Relaxed structures: Be on CdZnTe2(110)

The contact is strained to fit the semiconductor's face, in one or more orientations, and the learned potential PET-MAD chose the terminations. DFT then relaxed each cell, with the semiconductor's middle held.

A periodic cell with two interfaces (Be208Cd28Te52Zn24), relaxed in r2SCAN:
312
Lattice="4.4678 6.3763 0 -13.4033 6.3763 0 -5.128 2.528 44.2415" pbc="T T T"
Te -2.234 1.465 1.117
Zn -8.935 6.376 1.117
Zn -4.468 6.376 1.117
Zn 0 6.376 1.117
Te -11.169 7.841 1.117
Te -6.702 7.841 1.117
Te -2.234 7.841 1.117
Zn -8.936 12.753 1.117
Cd -2.234 3.188 3.351
Te -8.936 4.912 3.351
Te -4.468 4.912 3.351
Te 0 4.912 3.351
Cd -11.169 9.565 3.351
Cd -6.702 9.564 3.351
Cd -2.234 9.565 3.351
Te -8.935 11.288 3.351
Te -2.234 1.465 5.585
Zn -8.936 6.376 5.585
Zn -4.468 6.376 5.585
Zn 0 6.376 5.585
Te -11.169 7.841 5.585
Te -6.702 7.841 5.585
Te -2.234 7.841 5.585
Zn -8.936 12.753 5.585
Te -8.925 4.884 7.785
Te -4.468 4.897 7.779
Te 0.002 4.883 7.775
Cd -11.159 9.554 7.846
Te -8.917 11.268 7.814
Cd -2.238 3.173 7.851
Cd -6.687 9.531 7.863
Cd -2.219 9.535 7.862
Zn -13.4 6.426 9.99
Zn -8.912 6.363 9.989
Zn -4.449 6.368 9.995
Zn -0.01 6.365 9.978
Te -2.242 1.423 10.076
Te -11.138 7.813 10.088
Te -6.691 7.808 10.113
Te -2.226 7.81 10.101
Te -4.372 4.697 12.027
Te -8.935 4.743 12.092
Te 0.045 4.714 12.053
Te -8.945 11.232 12.214
Cd -2.157 2.872 12.479
Cd -11.197 9.238 12.493
Cd -6.753 9.324 12.466
Cd -2.165 9.342 12.468
Be -0.637 4.99 14.536
Be -4.569 5.237 14.527
Be -8.489 5.463 14.544
Be -10.087 11.084 14.589
Be -7.968 12.078 14.579
Be -2.891 1.765 14.728
Be -4.772 2.965 14.748
Be 1.463 5.973 14.711
Be -6.444 6.444 14.747
Be -10.409 6.696 14.705
Be -14.394 6.96 14.699
Be -0.466 7.191 14.725
Be -4.403 7.421 14.742
Be -8.351 7.661 14.716
Be -12.323 7.906 14.704
Be -4.206 9.571 14.74
Be -8.132 9.823 14.72
Be -12.115 10.105 14.737
Be -6.099 10.825 14.715
Be -0.809 2.73 14.75
Be -2.677 3.986 14.774
Be -6.623 4.218 14.801
Be -2.492 6.214 14.756
Be -2.348 8.38 14.776
Be -6.266 8.611 14.783
Be -10.229 8.848 14.774
Be -9.3 12.152 16.444
Be -0.024 3.804 16.471
Be -3.975 4.041 16.485
Be -7.923 4.283 16.496
Be -1.909 5.035 16.504
Be -5.866 5.276 16.508
Be -9.821 5.522 16.469
Be 0.161 6.022 16.473
Be -3.788 6.26 16.501
Be -7.744 6.505 16.507
Be -11.702 6.759 16.507
Be 2.216 7.006 16.541
Be -9.639 7.72 16.545
Be -13.6 7.976 16.546
Be -11.541 8.945 16.549
Be -5.518 9.685 16.533
Be -9.468 9.935 16.479
Be -7.405 10.913 16.482
Be -11.358 11.17 16.487
Be -2.089 2.821 16.564
Be -6.036 3.066 16.574
Be -1.728 7.239 16.559
Be -5.679 7.473 16.56
Be 0.319 8.216 16.559
Be -3.627 8.452 16.562
Be -7.581 8.694 16.552
Be -2.847 1.778 18.333
Be -4.736 2.999 18.331
Be -2.673 3.988 18.318
Be -6.629 4.228 18.324
Be -0.616 4.966 18.279
Be -4.567 5.212 18.286
Be -8.519 5.457 18.282
Be -2.502 6.194 18.336
Be -6.457 6.439 18.335
Be -10.41 6.686 18.318
Be -14.361 6.933 18.319
Be -0.44 7.176 18.34
Be -4.394 7.417 18.345
Be -8.35 7.664 18.33
Be -12.302 7.911 18.322
Be -2.331 8.395 18.339
Be -6.285 8.639 18.332
Be -10.237 8.885 18.321
Be -14.185 9.133 18.326
Be -4.224 9.617 18.316
Be -8.179 9.867 18.299
Be -12.128 10.118 18.304
Be -6.119 10.846 18.296
Be -10.072 11.093 18.275
Be -8.002 12.078 18.278
Be -11.954 12.326 18.311
Be -2.079 2.824 20.127
Be -6.03 3.069 20.131
Be -3.969 4.049 20.107
Be -7.922 4.295 20.103
Be -1.913 5.032 20.109
Be -5.867 5.276 20.108
Be -9.819 5.522 20.094
Be 0.152 6.014 20.107
Be -3.799 6.259 20.117
Be -7.755 6.505 20.109
Be -11.707 6.75 20.1
Be -1.736 7.238 20.139
Be -5.689 7.483 20.137
Be -9.645 7.73 20.128
Be -13.596 7.975 20.131
Be 0.327 8.219 20.139
Be -3.627 8.464 20.13
Be -7.582 8.71 20.118
Be -11.533 8.956 20.116
Be -5.516 9.69 20.11
Be -9.47 9.935 20.092
Be -13.422 10.18 20.098
Be -7.409 10.918 20.093
Be -11.363 11.165 20.097
Be -9.302 12.144 20.089
Be -11.19 13.372 20.123
Be -2.848 1.779 21.927
Be -4.739 3.003 21.929
Be -2.674 3.984 21.908
Be -6.626 4.228 21.908
Be -0.616 4.963 21.894
Be -4.568 5.209 21.899
Be -8.521 5.456 21.89
Be -2.504 6.191 21.918
Be -6.458 6.436 21.915
Be -10.413 6.682 21.911
Be -14.365 6.928 21.924
Be -0.442 7.174 21.939
Be -4.392 7.421 21.933
Be -8.344 7.667 21.917
Be -12.299 7.911 21.912
Be -2.332 8.4 21.924
Be -6.285 8.647 21.914
Be -10.239 8.892 21.909
Be -14.191 9.135 21.924
Be -4.223 9.624 21.904
Be -8.178 9.871 21.891
Be -12.129 10.116 21.898
Be -6.113 10.849 21.892
Be -10.068 11.094 21.886
Be -8.007 12.079 21.883
Be -11.958 12.324 21.9
Be -2.082 2.827 23.716
Be -6.029 3.075 23.72
Be -3.971 4.054 23.705
Be -7.922 4.299 23.692
Be -1.912 5.028 23.698
Be -5.862 5.277 23.696
Be -9.816 5.523 23.691
Be 0.146 6.009 23.71
Be -3.804 6.256 23.711
Be -7.753 6.507 23.693
Be -11.707 6.755 23.688
Be -1.744 7.242 23.739
Be -5.693 7.486 23.739
Be -9.643 7.732 23.734
Be -13.595 7.977 23.743
Be -3.624 8.471 23.717
Be -7.58 8.715 23.696
Be -11.534 8.958 23.697
Be -5.512 9.697 23.69
Be -9.469 9.939 23.681
Be -13.425 10.182 23.697
Be -7.409 10.919 23.681
Be -11.364 11.161 23.687
Be -9.304 12.142 23.696
Be -11.195 13.376 23.72
Be 0.328 8.224 23.751
Be -7.994 12.081 25.441
Be -2.852 1.777 25.537
Be -2.688 3.989 25.499
Be -6.641 4.237 25.486
Be -0.608 4.953 25.478
Be -4.572 5.202 25.49
Be -8.52 5.456 25.464
Be -2.502 6.193 25.486
Be -6.456 6.439 25.499
Be -10.408 6.682 25.516
Be -4.388 7.437 25.55
Be -8.342 7.678 25.516
Be -12.301 7.914 25.509
Be -2.333 8.412 25.521
Be -6.285 8.664 25.512
Be -10.244 8.904 25.52
Be -4.228 9.64 25.486
Be -8.18 9.883 25.468
Be -12.133 10.122 25.488
Be -6.114 10.855 25.461
Be -10.055 11.089 25.459
Be -11.945 12.323 25.456
Be -4.748 3.011 25.556
Be -14.363 6.925 25.556
Be -0.443 7.176 25.57
Be -14.201 9.141 25.556
Be -1.884 5.019 27.244
Be -7.76 6.511 27.217
Be -11.699 6.75 27.213
Be -7.396 10.914 27.248
Be -11.318 11.15 27.236
Be -6.074 3.118 27.335
Be -3.973 4.077 27.336
Be -7.945 4.305 27.301
Be -5.876 5.27 27.273
Be -9.816 5.505 27.276
Be -3.808 6.254 27.259
Be -3.633 8.518 27.312
Be -7.583 8.747 27.264
Be -11.536 8.977 27.281
Be -15.506 9.236 27.331
Be -5.528 9.73 27.285
Be -9.458 9.954 27.28
Be -13.404 10.202 27.321
Be -9.253 12.103 27.279
Be -13.209 12.347 27.274
Be -11.187 13.37 27.309
Be -1.793 7.26 27.401
Be -5.734 7.519 27.451
Be -9.644 7.762 27.478
Be -13.567 8.005 27.48
Be 0.337 8.259 27.468
Cd -7.349 5.468 29.542
Cd -2.907 5.465 29.515
Cd -11.905 11.87 29.536
Cd -7.429 11.905 29.551
Te -0.65 7.452 29.789
Te -5.103 7.293 29.949
Te -14.142 7.358 29.913
Te -9.607 7.254 29.99
Te -7.389 3.99 31.929
Te -2.878 4.028 31.919
Te -11.839 10.372 31.899
Te -7.394 10.355 31.905
Zn -5.133 2.628 32.017
Zn -14.066 8.942 32.041
Zn -9.611 8.909 32.029
Zn -5.157 8.928 32.028
Cd -11.835 5.708 34.136
Cd -11.829 12.099 34.137
Cd -7.378 5.73 34.154
Cd -2.899 5.754 34.162
Te -14.064 7.442 34.227
Te -9.615 7.442 34.243
Te -5.144 7.447 34.236
Te -0.651 7.458 34.186
Zn -5.13 2.541 36.43
Te -7.365 4.005 36.407
Te -2.895 4.012 36.4
Zn -14.066 8.919 36.443
Zn -9.604 8.92 36.448
Zn -5.137 8.923 36.448
Te -11.836 10.391 36.401
Te -7.371 10.385 36.408
Cd -11.83 5.716 38.657
Cd -7.362 5.716 38.657
Cd -2.894 5.716 38.657
Te -14.064 7.44 38.657
Te -9.596 7.44 38.657
Te -5.128 7.44 38.657
Cd -11.83 12.093 38.657
Te -14.064 13.816 38.657
Zn -5.128 2.528 40.891
Te -7.362 3.993 40.891
Zn -14.064 8.904 40.891
Zn -9.596 8.904 40.891
Zn -5.128 8.904 40.891
Te -16.297 10.369 40.891
Te -11.83 10.369 40.891
Te -7.362 10.369 40.891
Cd -11.83 5.716 43.125
Cd -7.362 5.716 43.125
Cd -2.894 5.716 43.125
Te -14.064 7.44 43.125
Te -9.596 7.44 43.125
Te -5.128 7.44 43.125
Cd -11.83 12.093 43.125
Te -14.064 13.816 43.125

A periodic cell with two interfaces (Be160Cd21Te39Zn18), relaxed in r2SCAN:
238
Lattice="4.4678 6.3763 0 -8.9355 6.3763 0 -0.4103 -3.7436 44.2547" pbc="T T T"
Zn 0 0 1.117
Zn -4.468 6.376 1.117
Zn 0 6.376 1.117
Te -6.702 7.841 1.117
Te -2.234 7.841 1.117
Te 2.234 7.841 1.117
Cd -2.234 3.188 3.351
Cd 2.234 3.188 3.351
Te -4.468 4.912 3.351
Te 0 4.912 3.351
Cd -2.234 9.564 3.351
Te -4.468 11.288 3.351
Zn 0 0 5.585
Te -2.234 1.465 5.585
Zn -4.468 6.376 5.585
Zn 0 6.376 5.585
Te -6.702 7.841 5.585
Te -2.234 7.841 5.585
Te -4.467 4.889 7.779
Te 0.016 4.904 7.833
Te -4.46 11.263 7.781
Cd -2.223 3.178 7.854
Cd 2.242 3.158 7.866
Cd -2.227 9.537 7.86
Zn 0.027 -0.015 9.986
Zn -4.476 6.364 9.989
Zn 0.003 6.447 10.012
Te -2.192 1.449 10.107
Te -6.698 7.826 10.128
Te -2.252 7.812 10.104
Te -4.449 4.702 12.036
Te -4.43 11.122 12.077
Te 0.025 4.887 12.261
Cd -2.26 2.9 12.509
Cd 2.242 2.981 12.494
Cd -2.201 9.289 12.504
Be -4.908 5.075 14.547
Be -1.132 4.711 14.614
Be -8.672 5.385 14.556
Be 0.946 5.686 14.598
Be -1.538 0.281 14.749
Be 0.458 1.229 14.743
Be -3.358 1.543 14.732
Be 0.721 3.403 14.744
Be -0.898 6.999 14.732
Be -1.321 2.453 14.801
Be -5.143 2.778 14.761
Be -3.104 3.761 14.773
Be -6.9 4.093 14.828
Be 2.701 4.389 14.796
Be -2.866 6.026 14.767
Be -6.666 6.337 14.786
Be -4.687 7.292 14.756
Be -2.695 8.212 14.768
Be -6.455 8.525 14.81
Be -4.452 9.457 14.77
Be -0.599 3.549 16.508
Be -4.399 3.868 16.498
Be 1.416 4.5 16.522
Be -2.384 4.827 16.54
Be 3.418 5.465 16.523
Be -0.382 5.787 16.476
Be -4.164 6.11 16.512
Be -7.958 6.427 16.522
Be 1.64 6.749 16.529
Be -3.724 10.556 16.517
Be -0.817 1.308 16.576
Be 1.191 2.261 16.581
Be -2.616 2.58 16.578
Be -6.182 5.149 16.557
Be -2.153 7.066 16.575
Be -5.946 7.371 16.586
Be -0.151 8.012 16.578
Be -3.945 8.322 16.589
Be -1.942 9.283 16.593
Be -5.739 9.606 16.576
Be -3.337 1.542 18.347
Be -1.326 2.492 18.348
Be -5.123 2.813 18.35
Be 0.686 3.451 18.327
Be -3.113 3.773 18.335
Be 2.694 4.406 18.34
Be -1.104 4.725 18.304
Be -4.898 5.048 18.309
Be -8.695 5.369 18.312
Be 0.91 5.687 18.306
Be -2.889 6.005 18.346
Be -0.878 6.963 18.345
Be -4.453 9.507 18.347
Be -1.549 0.269 18.351
Be 0.462 1.221 18.356
Be -6.908 4.092 18.353
Be -6.688 6.324 18.365
Be -4.675 7.279 18.365
Be -2.666 8.233 18.358
Be -6.462 8.551 18.358
Be -1.046 -0.916 20.127
Be 0.967 0.042 20.132
Be -2.831 0.361 20.122
Be 1.192 2.272 20.142
Be -2.606 2.591 20.137
Be -6.404 2.91 20.146
Be 3.199 3.228 20.14
Be -0.598 3.546 20.113
Be -4.394 3.866 20.117
Be -8.191 4.187 20.126
Be 1.414 4.506 20.121
Be -2.384 4.825 20.125
Be -6.183 5.143 20.137
Be -0.375 5.78 20.115
Be -4.17 6.099 20.131
Be -2.161 7.056 20.141
Be -0.822 1.316 20.151
Be -4.619 1.635 20.151
Be -5.958 7.373 20.156
Be -3.946 8.328 20.157
Be 0.238 -1.012 21.914
Be -1.552 0.264 21.93
Be 0.462 1.223 21.939
Be -3.336 1.541 21.925
Be 2.471 2.177 21.933
Be -1.325 2.495 21.926
Be -5.125 2.816 21.935
Be 0.686 3.453 21.913
Be -3.114 3.772 21.915
Be -6.911 4.09 21.926
Be 2.694 4.407 21.92
Be -1.104 4.726 21.906
Be -4.901 5.044 21.912
Be 0.909 5.684 21.905
Be -2.89 6.003 21.917
Be -6.689 6.322 21.934
Be -0.881 6.961 21.939
Be -2.666 8.235 21.934
Be -4.453 9.511 21.939
Be -4.677 7.281 21.953
Be -1.046 -0.917 23.711
Be 0.963 0.04 23.715
Be -2.831 0.363 23.696
Be -0.822 1.316 23.747
Be -4.62 1.637 23.749
Be 1.192 2.275 23.716
Be -2.606 2.594 23.704
Be -6.403 2.915 23.717
Be 3.202 3.231 23.72
Be -0.595 3.548 23.695
Be -4.394 3.867 23.701
Be -8.191 4.188 23.711
Be 1.414 4.505 23.699
Be -2.387 4.821 23.698
Be -6.185 5.137 23.71
Be -0.376 5.779 23.711
Be -4.175 6.096 23.723
Be -2.162 7.059 23.715
Be -5.961 7.376 23.747
Be -3.947 8.333 23.758
Be 0.239 -1.021 25.494
Be -1.548 0.258 25.521
Be 0.472 1.235 25.539
Be -3.334 1.547 25.506
Be 2.475 2.192 25.518
Be -1.327 2.508 25.521
Be -5.134 2.819 25.543
Be 0.682 3.459 25.482
Be -3.119 3.775 25.485
Be -6.917 4.091 25.499
Be 2.689 4.412 25.482
Be -1.106 4.722 25.465
Be -4.9 5.034 25.481
Be 0.91 5.679 25.462
Be -2.886 6 25.457
Be -6.686 6.32 25.492
Be -2.665 8.239 25.512
Be -4.459 9.515 25.546
Be -0.875 6.953 25.552
Be -4.665 7.281 25.572
Be -2.84 0.361 27.205
Be -2.36 4.81 27.241
Be -6.163 5.124 27.248
Be -1.053 -0.935 27.286
Be 0.959 0.035 27.256
Be 1.195 2.321 27.287
Be -2.606 2.617 27.27
Be -6.411 2.94 27.314
Be 3.179 3.274 27.324
Be -0.6 3.572 27.284
Be -4.384 3.884 27.314
Be -8.192 4.209 27.33
Be 1.404 4.5 27.279
Be -0.357 5.738 27.292
Be -4.136 6.044 27.296
Be -2.172 7.055 27.262
Be -6.005 7.397 27.415
Be -0.848 1.352 27.47
Be -4.608 1.672 27.493
Be -3.921 8.376 27.469
Cd -7.152 5.582 29.522
Cd -2.666 5.629 29.55
Cd 1.794 5.586 29.533
Te -4.863 7.542 29.781
Te -4.891 1.046 29.971
Te -0.425 0.995 29.983
Te -7.091 4.12 31.916
Te -2.662 4.101 31.906
Te 1.784 4.092 31.919
Zn -0.438 2.644 32.041
Zn -4.889 9.114 32.012
Zn -4.877 2.651 32.06
Cd -2.648 5.826 34.144
Cd -2.655 -0.556 34.156
Te -0.429 1.171 34.249
Cd -7.118 5.851 34.157
Te -4.875 7.565 34.182
Te -4.884 1.17 34.254
Te -7.116 4.121 36.407
Te -2.652 4.122 36.412
Te 1.82 4.109 36.417
Zn -4.88 9.019 36.438
Zn -4.883 2.652 36.462
Zn -0.419 2.65 36.46
Cd -2.644 -0.555 38.67
Te -4.878 1.168 38.67
Te -0.41 1.168 38.67
Cd -7.112 5.821 38.67
Cd -2.644 5.821 38.67
Te -4.878 7.544 38.67
Zn -4.878 2.633 40.904
Zn -0.41 2.633 40.904
Te -7.112 4.097 40.904
Te -2.644 4.097 40.904
Te 1.824 4.097 40.904
Zn -4.878 9.009 40.904
Cd -2.644 -0.555 43.138
Te -4.878 1.168 43.138
Te -0.41 1.168 43.138
Cd -7.112 5.821 43.138
Cd -2.644 5.821 43.138
Te -4.878 7.544 43.138
